Relaxed structures from a DFT study of these cases:
- an O vacancy with added S near the interface of amorphous Al2O3 on amorphous InGaZnO4
- an O vacancy near the interface of amorphous Al2O3 on amorphous InGaZnO4

They can include metastable forms and reference structures, such as a clean host or a free molecule. Learned potentials proposed many of the starting structures, and made any amorphous part.

A periodic cell (Al52Ga20In20O157SZn20), relaxed in HSE06:
270
Lattice="11 0 0 0 11 0 0 0 25.6374" pbc="T T T"
Ga 8.188 3.82 0.153
O 7.603 9.538 0.194
O 0.256 9.85 0.206
In 2.851 4.023 0.509
O 5.743 7.328 0.537
Zn 6.791 0.238 0.576
Zn 3.55 0.628 0.604
In 3.734 7.659 1.046
O 5.892 3.287 1.15
O 7.836 5.409 1.095
O 1.604 7.806 1.115
Ga 5.952 5.489 1.208
In 9.337 9.044 1.214
O 4.028 5.508 1.292
Zn 0.103 2.839 1.502
O 9.205 3.091 1.539
In 0.427 6.163 1.519
O 3.392 9.895 1.513
O 3.035 2.257 1.641
O 0.378 0.885 1.675
Zn 1.513 9.758 1.802
O 5.713 0.402 2.181
O 0.941 4.363 2.375
Ga 5.925 2.171 2.558
O 9.709 7.427 2.676
O 8.886 10.481 2.682
Zn 8.38 5.801 2.919
Ga 10.467 0.289 3.142
O 6.282 5.789 3.137
O 4.361 7.884 3.11
In 4.48 10.02 3.323
Zn 8.927 2.918 3.438
Ga 2.967 2.03 3.454
O 0.494 9.697 3.521
O 1.129 6.678 3.649
O 7.267 2.005 3.807
O 4.704 2.693 3.895
O 3.02 0.322 4.085
Zn 5.005 4.746 4.131
Ga 1.385 4.807 4.112
Ga 10.817 7.958 4.056
O 9.216 4.633 4.249
Zn 2.969 7.154 4.254
O 10.148 1.57 4.374
In 6.089 7.496 4.43
O 6.195 9.559 4.393
In 7.677 0.001 4.454
O 1.813 2.941 4.512
O 3.203 5.221 4.667
Zn 1.748 10.158 5.008
O 7.943 7.052 5.228
O 2.975 8.745 5.295
Ga 5.737 2.388 5.559
O 6.181 4.181 5.627
Zn 0.139 2.694 5.686
O 10.792 8.072 5.847
O 0.794 4.787 5.925
O 8.973 10.183 5.879
In 8.24 5.088 5.975
O 6.717 0.968 6.121
O 5.13 6.824 6.188
In 2.771 3.934 6.397
O 4.143 2.24 6.593
Zn 0.327 6.423 6.803
In 8.79 8.255 6.768
O 1.028 10.663 6.777
In 3.935 8.23 7.038
Zn 2.787 0.827 7.138
In 9.983 0.349 7.246
O 1.495 2.445 7.237
O 9.766 2.45 7.174
Zn 5.648 5.333 7.417
O 9.467 6.265 7.445
O 4.273 10.332 7.407
O 1.841 7.488 7.68
O 7.484 4.435 7.817
Ga 0.938 9.102 7.793
In 6.406 10.827 7.824
O 7.072 8.824 7.898
O 3.976 4.441 8.015
In 8.055 2.556 8.547
O 10.219 8.946 8.489
O 8.37 0.371 8.596
Ga 4.367 2.671 8.557
O 6.046 1.901 8.692
In 0.241 3.019 8.813
Zn 8.579 5.522 9.048
O 3.312 1.126 9.127
O 4.248 8.275 9.14
O 5.92 6.047 9.317
O 1.994 9.674 9.316
Ga 3.902 10.163 9.288
O 10.881 0.968 9.364
O 9.468 3.817 9.661
Zn 2.241 7.568 9.654
In 6.328 8.089 9.683
Zn 1.607 0.444 10.007
O 1.635 3.897 10.031
O 5.64 10.424 9.999
Ga 9.991 7.974 10.095
O 8.333 7.092 10.231
O 4.478 3.381 10.399
Ga 4.677 5.244 10.379
O 0.454 6.952 10.444
In 9.32 0.241 10.573
Zn 5.995 1.415 10.613
O 7.924 1.786 10.746
O 3.179 6.354 10.807
Ga 2.814 2.984 11.193
O 9.739 9.374 11.324
O 2.061 1.373 11.601
In 1.199 5.34 11.627
In 9.155 3.106 11.714
O 3.403 9.311 11.825
O 5.397 5.885 12.046
Zn 7.485 6.367 11.988
Ga 4.219 7.472 11.995
O 5.922 8.401 11.983
Zn 5.068 10.303 12.249
O 5.157 1.226 12.308
O 10.964 3.685 12.296
O 10.076 1.021 12.534
O 8.075 4.648 12.469
O 2.792 4.179 12.56
Ga 0.891 1.222 12.981
Ga 9.806 8.902 13.124
O 8.299 7.768 13.26
Ga 2.302 9.102 13.314
Zn 4.323 4.839 13.441
O 0.549 8.272 13.432
O 3.239 7.341 13.518
Ga 5.927 2.013 13.725
O 0.576 5.62 13.651
O 7.788 2.191 13.797
Ga 6.682 8.447 13.8
O 1.521 10.738 13.869
O 5.862 3.817 14.042
Al 0.069 3.998 14.091
Al 7.721 4.07 14.091
O 6.263 10.2 14.052
O 0.871 2.419 14.324
O 9.516 9.973 14.582
Al 0.643 6.985 14.664
In 9.282 1.075 14.779
O 9.422 3.824 14.833
O 7.438 5.582 15.052
O 3.092 9.225 15.102
O 5.712 7.598 15.217
O 4.105 5.684 15.34
Al 3.622 7.497 15.325
O 5.316 1.443 15.409
O 10.193 7.258 15.611
Al 1.924 10.438 15.618
Al 6.174 10.917 15.663
O 3.054 3.381 15.803
Al 5.8 5.689 15.825
O 1.963 6.761 15.759
O 0.671 4.246 16.014
Al 8.627 6.503 16.033
Al 1.385 2.499 16.06
Al 2.445 5.033 16.078
Al 9.818 8.996 16.071
O 7.816 0.299 16.208
O 2.226 0.986 16.298
O 8.162 8.26 16.315
O 10.497 1.868 16.448
Al 4.574 2.756 16.422
O 0.462 9.674 16.353
Al 9.789 3.571 16.642
O 5.715 4.106 16.782
O 5.507 9.734 16.766
Al 6.494 8.211 16.907
O 8.049 2.812 17.197
O 8.92 5.149 17.164
O 6.648 6.39 17.343
O 3.945 7.647 17.285
Al 7.273 4.335 17.581
Al 7.863 1.159 17.747
O 2.709 10.158 17.689
Al 4.166 9.301 17.813
O 4.247 1.94 17.934
O 2.502 5.191 17.853
O 1.518 2.58 18.043
Al 2.611 1.038 18.139
Al 0.982 9.583 18.064
Al 2.713 6.861 18.325
O 10.303 3.511 18.445
O 1.35 7.934 18.513
O 10.16 9.087 18.485
O 6.439 0.526 18.592
Al 10.857 1.796 18.605
Al 1.13 4.298 18.639
O 9.292 0.825 18.717
O 6.742 8.498 18.671
O 0.834 0.219 18.795
O 0.091 5.738 18.847
Al 7.201 6.79 19.107
Al 9.441 5.023 19.203
Al 10.677 7.427 19.217
O 7.469 4.741 19.284
O 8.933 6.819 19.325
Al 5.078 1.466 19.455
O 4.544 9.341 19.583
Al 9.461 10.299 19.585
Al 6.355 9.966 19.735
O 3.351 0.807 19.874
O 3.432 6.741 19.95
O 5.98 2.812 20.344
O 5.913 6.38 20.256
O 0.418 1.938 20.419
O 1.801 4.295 20.367
O 7.973 10.18 20.423
Al 0.916 0.222 20.683
Al 6.144 4.624 20.685
Al 4.844 7.753 20.702
O 1.944 9.74 20.751
O 5.647 0.36 20.883
O 9.821 4.564 20.887
O 0.105 7.464 20.931
Al 3.649 10.333 20.94
O 10.393 10.379 21.028
Al 2.947 5.476 21.076
O 6.204 8.775 21.378
Al 1.199 3.041 21.489
O 4.36 4.504 21.578
Al 6.628 1.738 21.674
Al 0.074 5.753 21.717
Al 1.61 8.178 21.713
O 3.607 8.449 21.885
Al 7.555 9.649 22.04
O 1.835 6.341 22.137
O 7.156 4.87 22.154
O 8.244 2.374 22.271
O 2.61 2.441 22.442
Al 8.857 4.248 22.401
O 0.945 0.451 22.49
O 0.47 4.075 22.699
O 3.801 10.962 22.688
Al 4.11 3.264 22.818
O 9.66 6.005 22.775
Al 10.579 10.207 22.808
O 9.009 9.068 22.851
O 7.134 0.155 23.002
O 5.526 2.195 23.005
O 0.762 8.864 23.236
Al 2.401 0.853 23.269
O 4.931 6.565 23.291
Al 9.049 7.426 23.438
Al 6.407 5.734 23.535
Al 4.192 8.097 23.51
Al 5.344 0.065 23.577
Al 8.453 1.357 23.737
O 7.409 7.176 23.976
O 9.905 0.392 24.097
O 5.444 9.291 24.087
O 9.297 3.885 24.225
Al 0.089 3.924 24.397
O 4.037 3.407 24.574
O 6.511 4.435 24.724
O 2.933 8.173 24.697
O 2.102 0.498 24.924
Al 5.737 2.75 24.97
Al 1.188 8.478 24.971
O 5.175 0.896 25.144
O 7.524 1.944 25.138
Al 6.594 8.332 25.062
O 0.399 2.431 25.218
Al 0.364 0.659 25.421
O 1.112 4.963 25.424
S 10.128 7.251 25.359

A periodic cell (Al52Ga20In20O157SZn20), relaxed in HSE06:
270
Lattice="11 0 0 0 11 0 0 0 25.6374" pbc="T T T"
S 9.667 6.981 0.121
Ga 8.272 3.759 0.154
O 7.615 9.583 0.204
O 0.102 9.801 0.276
In 2.973 4.01 0.503
O 5.849 7.333 0.546
Zn 6.766 0.23 0.638
Zn 3.586 0.591 0.661
O 1.702 7.934 0.914
In 3.841 7.752 1.02
O 5.707 3.272 1.128
In 0.661 6.203 1.201
O 7.757 5.142 1.278
Ga 5.944 5.501 1.275
O 4.036 5.583 1.262
In 9.263 9.062 1.335
Zn 0.29 2.848 1.46
O 9.382 3.017 1.469
O 2.967 2.218 1.612
O 3.315 9.933 1.606
O 0.408 0.879 1.68
Zn 1.433 9.745 1.884
O 5.611 0.419 2.201
O 1.106 4.448 2.228
Ga 5.862 2.195 2.553
O 8.801 10.658 2.642
Zn 8.377 5.907 2.963
O 9.306 7.684 2.978
Ga 10.412 0.374 3.128
O 4.362 7.926 3.094
O 6.252 5.866 3.185
Zn 8.912 2.979 3.341
Ga 2.921 2.066 3.449
In 4.396 10.047 3.437
O 1.031 6.775 3.49
O 0.389 9.742 3.538
O 7.247 2.07 3.744
O 4.651 2.748 3.887
Ga 1.353 4.899 4.008
Ga 10.707 7.99 4.08
O 2.947 0.39 4.153
O 9.205 4.653 4.25
Zn 4.977 4.818 4.166
Zn 2.903 7.223 4.172
In 7.644 0.059 4.436
O 10.108 1.627 4.386
O 1.749 3.027 4.436
O 6.153 9.612 4.447
In 6.085 7.551 4.47
O 3.151 5.307 4.607
Zn 1.649 10.188 5.013
O 2.955 8.818 5.218
O 7.852 7.041 5.394
Ga 5.681 2.434 5.553
Zn 0.075 2.821 5.64
O 6.144 4.214 5.64
O 0.766 4.877 5.833
O 10.792 8.118 5.874
O 8.931 10.208 5.867
In 8.241 5.073 5.999
O 6.68 1.022 6.091
O 5.045 6.851 6.174
In 2.722 4.002 6.342
O 4.082 2.285 6.562
Zn 0.32 6.46 6.81
In 8.777 8.283 6.81
O 0.98 10.709 6.785
In 3.869 8.271 7.005
Zn 2.728 0.883 7.093
In 9.94 0.439 7.17
O 1.436 2.525 7.183
O 9.713 2.534 7.151
Zn 5.611 5.383 7.409
O 4.236 10.369 7.371
O 9.491 6.262 7.473
O 1.824 7.546 7.671
O 7.448 4.468 7.836
Ga 0.885 9.145 7.804
In 6.375 10.863 7.794
O 7.053 8.872 7.927
O 3.925 4.477 7.977
Ga 4.32 2.711 8.522
O 10.18 8.955 8.508
O 8.346 0.414 8.553
In 8.016 2.588 8.555
O 6.001 1.927 8.665
In 0.211 3.059 8.794
O 3.256 1.171 9.079
Zn 8.572 5.535 9.055
O 4.208 8.317 9.114
Ga 3.862 10.207 9.247
O 10.848 1.009 9.33
O 5.875 6.08 9.308
O 1.959 9.713 9.314
O 9.445 3.827 9.672
Zn 2.237 7.607 9.656
In 6.283 8.113 9.682
Zn 1.568 0.489 9.984
O 1.617 3.904 10.027
O 5.581 10.468 9.994
Ga 9.971 7.966 10.1
O 8.31 7.095 10.236
O 4.454 3.398 10.373
Ga 4.657 5.259 10.38
O 0.449 6.964 10.445
In 9.299 0.242 10.528
Zn 5.957 1.446 10.595
O 7.898 1.784 10.735
O 3.166 6.37 10.804
Ga 2.797 2.988 11.184
O 9.729 9.385 11.311
O 2.061 1.369 11.594
In 1.189 5.343 11.623
In 9.154 3.084 11.715
O 3.383 9.299 11.837
O 5.393 5.887 12.044
Zn 7.485 6.354 11.982
Ga 4.207 7.474 12
O 5.905 8.414 11.967
Zn 5.043 10.315 12.219
O 5.14 1.239 12.305
O 10.966 3.673 12.292
O 10.074 1.018 12.508
O 8.085 4.638 12.472
O 2.793 4.183 12.552
Ga 0.887 1.202 12.973
Ga 9.801 8.902 13.104
O 8.291 7.772 13.245
Ga 2.291 9.087 13.322
Zn 4.327 4.834 13.439
O 0.54 8.256 13.431
O 3.237 7.321 13.527
Ga 5.923 2.008 13.724
O 0.577 5.6 13.653
O 7.785 2.177 13.788
Ga 6.672 8.448 13.785
O 1.511 10.723 13.876
O 5.868 3.814 14.048
O 6.258 10.198 14.045
Al 0.077 3.974 14.087
Al 7.731 4.055 14.092
O 0.875 2.393 14.324
O 9.524 9.977 14.562
Al 0.646 6.966 14.661
In 9.286 1.082 14.782
O 9.433 3.775 14.836
O 7.461 5.563 15.057
O 3.085 9.203 15.108
O 5.728 7.584 15.214
O 4.118 5.667 15.346
Al 3.627 7.477 15.329
O 5.33 1.434 15.412
O 10.194 7.24 15.602
Al 1.921 10.417 15.626
Al 6.186 10.906 15.66
O 3.069 3.36 15.806
Al 5.819 5.667 15.821
O 1.966 6.738 15.76
O 0.681 4.219 16.012
Al 9.823 8.983 16.028
Al 1.401 2.474 16.061
Al 2.453 5.011 16.075
Al 8.631 6.49 16.055
O 7.828 0.285 16.209
O 2.243 0.963 16.301
O 8.18 8.259 16.319
Al 4.591 2.741 16.431
O 0.455 9.653 16.366
O 10.519 1.843 16.467
Al 9.82 3.552 16.652
O 5.739 4.09 16.792
O 5.524 9.72 16.768
Al 6.513 8.2 16.907
O 8.077 2.783 17.209
O 8.955 5.127 17.166
O 6.693 6.375 17.335
O 3.96 7.626 17.281
Al 7.306 4.309 17.583
O 2.716 10.13 17.69
Al 7.888 1.13 17.759
O 2.516 5.165 17.846
Al 4.179 9.283 17.809
O 4.276 1.909 17.939
O 1.54 2.551 18.044
Al 2.63 1.009 18.144
Al 0.983 9.553 18.077
Al 2.731 6.833 18.322
O 10.332 3.492 18.465
O 1.377 7.911 18.539
O 6.476 0.49 18.622
Al 10.879 1.765 18.608
O 10.197 9.061 18.553
O 9.312 0.792 18.738
Al 1.17 4.263 18.661
O 6.77 8.472 18.676
O 0.859 0.189 18.809
O 0.143 5.71 18.913
Al 7.239 6.766 19.107
Al 9.478 5.003 19.226
O 7.513 4.707 19.286
O 8.969 6.795 19.327
Al 10.712 7.407 19.269
Al 5.105 1.43 19.462
O 4.567 9.31 19.574
Al 9.472 10.271 19.623
Al 6.388 9.923 19.765
O 3.375 0.782 19.879
O 3.473 6.692 19.932
O 5.946 6.334 20.241
O 0.447 1.904 20.421
O 6.031 2.762 20.354
O 1.899 4.214 20.358
O 7.996 10.142 20.481
Al 0.932 0.187 20.698
Al 6.202 4.585 20.69
Al 4.874 7.714 20.654
O 1.976 9.722 20.8
O 5.644 0.305 20.902
O 9.837 4.6 20.926
Al 3.692 10.311 20.949
O 0.125 7.456 20.993
Al 3 5.431 21.068
O 10.412 10.351 21.06
O 6.237 8.719 21.363
Al 1.284 2.971 21.479
O 4.412 4.455 21.581
Al 6.691 1.672 21.668
Al 0.117 5.729 21.763
Al 1.655 8.147 21.751
O 3.66 8.404 21.86
O 7.225 4.859 22.149
O 1.886 6.302 22.122
Al 7.581 9.572 22.105
O 8.279 2.369 22.267
Al 8.907 4.206 22.423
O 0.941 0.442 22.508
O 2.653 2.35 22.489
O 0.53 4.01 22.651
O 3.82 10.905 22.724
Al 4.158 3.197 22.798
Al 10.583 10.187 22.836
O 9.792 5.956 22.93
O 9.07 9.028 22.931
O 7.205 0.167 22.977
O 5.561 2.11 22.997
Al 2.399 0.753 23.314
O 5.007 6.539 23.318
O 0.814 8.863 23.308
Al 4.37 8.122 23.443
Al 6.489 5.714 23.542
Al 5.401 0.096 23.551
Al 9.203 7.397 23.598
Al 8.483 1.388 23.759
O 7.487 7.168 23.945
O 5.642 9.301 23.985
O 9.918 0.404 24.126
O 9.397 3.71 24.222
Al 0.205 3.803 24.342
O 4.099 3.401 24.536
O 6.626 4.381 24.697
O 3.199 8.393 24.675
O 2.014 0.03 24.909
Al 1.562 9.023 24.948
Al 5.767 2.745 24.982
Al 6.699 8.328 25.05
O 5.151 0.867 25.145
O 7.52 1.924 25.18
O 0.651 2.318 25.151
O 1.249 4.894 25.272
Al 0.289 0.592 25.459

A periodic cell (Al52Ga20In20O157SZn20, charge +3, net moment 1 μB), relaxed in HSE06:
270
Lattice="11 0 0 0 11 0 0 0 25.6374" pbc="T T T"
O 7.631 9.487 0.159
O 0.221 9.865 0.227
In 2.886 3.9 0.451
S 9.406 6.187 0.634
O 5.907 7.291 0.589
Zn 3.507 0.517 0.69
Zn 6.478 10.766 0.834
O 1.576 7.843 0.902
In 3.848 7.684 0.997
O 5.857 3.147 1.077
Ga 5.834 5.402 1.058
O 3.967 5.515 1.193
In 9.377 9.284 1.208
In 0.761 6.063 1.341
Zn 0.021 2.965 1.395
O 9.172 3.688 1.454
O 0.121 1.024 1.556
O 3.048 2.177 1.621
O 3.35 9.787 1.599
Zn 1.477 9.682 1.85
O 5.498 0.338 2.299
O 1.158 4.279 2.269
Ga 5.896 2.112 2.548
O 9.484 7.675 2.651
O 8.806 10.623 2.662
O 6.472 5.591 2.836
Ga 10.407 0.404 3.125
O 4.433 7.777 3.079
Zn 8.366 6.099 3.305
Zn 8.894 3.051 3.383
Ga 2.949 2.048 3.458
O 1.1 6.7 3.459
O 0.407 9.76 3.456
In 4.314 9.944 3.533
O 7.364 1.963 3.595
O 4.709 2.688 3.877
Ga 10.788 7.972 3.939
Zn 5.088 4.744 4.016
Ga 1.433 4.802 4.038
O 2.859 0.341 4.066
Zn 2.963 7.123 4.209
O 10.171 1.738 4.29
O 9.283 4.684 4.28
In 7.617 0.022 4.448
O 6.142 9.555 4.439
O 1.824 2.981 4.517
O 3.259 5.229 4.542
In 6.034 7.505 4.46
Zn 1.62 10.162 5.036
O 7.888 6.964 5.123
O 2.998 8.81 5.109
O 6.217 4.203 5.537
Ga 5.643 2.447 5.611
Zn 0.114 2.786 5.685
O 10.71 8.05 5.707
O 0.847 4.902 5.844
O 8.965 10.226 5.829
O 6.647 1.013 6.047
In 8.274 4.992 6.041
O 5.043 6.836 6.161
In 2.751 4 6.388
O 4.074 2.285 6.59
In 8.78 8.281 6.729
Zn 0.304 6.499 6.762
O 0.976 10.689 6.783
In 3.866 8.287 6.984
Zn 2.712 0.891 7.147
O 9.691 2.536 7.131
In 9.938 0.429 7.215
O 1.433 2.528 7.223
O 4.188 10.366 7.341
O 9.429 6.277 7.394
Zn 5.619 5.414 7.457
O 1.811 7.603 7.608
O 7.411 4.458 7.84
O 7.028 8.815 7.798
In 6.374 10.844 7.77
Ga 0.914 9.202 7.915
O 3.966 4.477 7.984
O 8.334 0.389 8.548
O 10.176 8.93 8.46
In 8.012 2.579 8.591
Ga 4.336 2.715 8.584
O 6.004 1.909 8.66
In 0.206 3.065 8.837
O 3.283 1.151 9.108
Zn 8.543 5.55 9.056
O 4.195 8.302 9.077
O 10.861 0.987 9.301
O 5.892 6.104 9.331
Ga 3.873 10.192 9.252
O 1.967 9.724 9.377
Zn 2.256 7.551 9.626
O 9.431 3.847 9.666
In 6.297 8.151 9.661
O 5.652 10.405 9.873
Zn 1.583 0.514 10.031
O 1.625 3.912 10.04
Ga 9.977 7.965 10.09
O 8.307 7.117 10.211
O 4.456 3.417 10.397
Ga 4.686 5.274 10.423
O 0.454 6.942 10.385
In 9.312 0.245 10.541
Zn 5.992 1.34 10.589
O 7.904 1.79 10.709
O 3.183 6.377 10.815
Ga 2.803 3.015 11.22
O 9.738 9.377 11.292
O 2.07 1.396 11.626
In 1.172 5.348 11.641
In 9.128 3.083 11.747
O 3.392 9.328 11.846
Zn 7.487 6.375 11.991
Ga 4.215 7.493 12.012
O 5.902 8.437 11.982
O 5.403 5.903 12.075
O 5.171 1.213 12.294
O 10.952 3.666 12.304
O 10.065 1.019 12.448
Zn 5 10.309 12.397
O 8.081 4.659 12.491
O 2.778 4.204 12.583
Ga 0.857 1.211 12.968
Ga 9.79 8.923 13.095
O 8.288 7.783 13.251
Ga 2.269 9.092 13.313
O 0.523 8.26 13.411
Zn 4.321 4.849 13.461
O 3.225 7.338 13.525
Ga 5.931 2.012 13.719
O 0.544 5.601 13.654
O 7.798 2.187 13.771
Ga 6.668 8.435 13.809
O 1.474 10.722 13.862
O 5.858 3.812 14.059
Al 0.031 3.981 14.106
Al 7.711 4.074 14.111
O 6.233 10.183 14.086
O 0.739 2.348 14.364
Al 0.624 6.977 14.648
O 9.497 10.008 14.551
In 9.285 1.119 14.822
O 9.394 3.794 14.876
O 7.434 5.566 15.101
O 3.054 9.217 15.111
O 5.716 7.582 15.245
Al 3.598 7.486 15.329
O 5.317 1.44 15.404
O 4.09 5.67 15.357
O 10.171 7.255 15.582
Al 1.867 10.418 15.61
Al 6.173 10.918 15.688
O 3.025 3.356 15.799
O 1.937 6.75 15.755
Al 5.785 5.667 15.853
O 0.642 4.227 16.008
Al 9.787 8.99 15.999
Al 1.356 2.479 16.078
Al 2.411 5.013 16.062
Al 8.633 6.491 16.059
O 7.815 0.316 16.232
O 2.183 0.955 16.302
O 8.16 8.252 16.348
Al 4.561 2.746 16.416
O 0.411 9.651 16.378
O 10.482 1.875 16.552
Al 9.79 3.59 16.696
O 5.706 4.087 16.82
O 5.521 9.732 16.804
Al 6.487 8.189 16.928
O 8.059 2.828 17.247
O 8.954 5.169 17.22
O 3.931 7.642 17.266
O 6.651 6.352 17.397
Al 7.277 4.352 17.616
O 2.676 10.129 17.718
Al 7.871 1.17 17.776
O 2.437 5.186 17.832
Al 4.145 9.294 17.796
O 4.229 1.888 17.915
O 1.508 2.557 18.047
Al 2.579 1.006 18.129
Al 0.944 9.543 18.087
Al 2.706 6.842 18.295
O 10.317 3.539 18.544
O 6.457 0.524 18.648
Al 10.852 1.784 18.602
O 1.339 7.894 18.579
O 10.188 9.066 18.616
Al 1.175 4.254 18.714
O 6.732 8.454 18.708
O 0.823 0.192 18.82
O 9.281 0.834 18.774
Al 7.229 6.765 19.143
O 0.175 5.682 19.224
Al 9.46 5.02 19.329
Al 5.043 1.443 19.432
O 7.493 4.685 19.354
O 8.958 6.799 19.362
Al 10.691 7.426 19.355
O 4.546 9.32 19.575
Al 9.475 10.312 19.63
Al 6.372 9.936 19.74
O 3.319 0.806 19.895
O 3.539 6.672 19.858
O 2.066 4.117 20.306
O 0.458 1.927 20.444
O 5.938 2.753 20.397
O 5.993 6.342 20.357
O 7.983 10.141 20.465
Al 4.874 7.73 20.613
Al 0.951 0.206 20.687
Al 6.148 4.578 20.731
O 1.99 9.717 20.826
O 5.572 0.275 20.892
Al 3.698 10.337 20.927
Al 3.033 5.425 20.994
O 9.658 4.771 21.129
O 0.04 7.528 21.097
O 10.408 10.414 21.072
O 6.218 8.719 21.395
Al 1.393 2.959 21.455
Al 6.584 1.595 21.632
O 4.438 4.516 21.646
Al 1.661 8.14 21.724
Al 0.136 5.774 21.822
O 3.665 8.304 21.879
O 1.919 6.318 22.01
Al 7.626 9.495 22.052
O 8.238 2.163 22.162
Al 8.738 3.895 22.314
O 7.112 4.665 22.306
O 0.988 0.435 22.524
O 2.733 2.362 22.513
O 0.619 4.046 22.554
O 3.825 10.834 22.743
Al 4.219 3.222 22.823
Al 10.631 10.201 22.811
O 9.115 9.048 22.927
O 7.155 0.023 22.992
O 5.57 2.048 23.056
Al 2.455 0.777 23.297
O 0.801 8.848 23.322
O 10.386 6.122 23.406
Al 4.323 8.042 23.47
Al 6.585 5.735 23.618
O 5.084 6.517 23.592
Al 9.389 7.472 23.646
Al 5.392 10.927 23.568
Al 8.417 1.176 23.665
O 7.659 7.132 23.914
O 9.32 3.818 24.022
O 9.922 0.384 24.113
O 5.585 9.195 24.061
Al 0.136 4.109 24.213
O 4.236 3.404 24.584
O 3.137 8.34 24.704
O 2.064 0.401 24.959
O 7.524 1.969 24.993
Al 5.706 2.433 25.025
Al 6.713 8.207 24.992
Al 1.452 8.773 24.953
O 0.399 2.561 25.126
O 6.817 4.784 25.14
O 5.184 0.682 25.199
O 1.306 4.988 25.257
Al 0.313 0.765 25.372
Ga 8.247 3.608 25.539
O 9.685 7.581 25.502
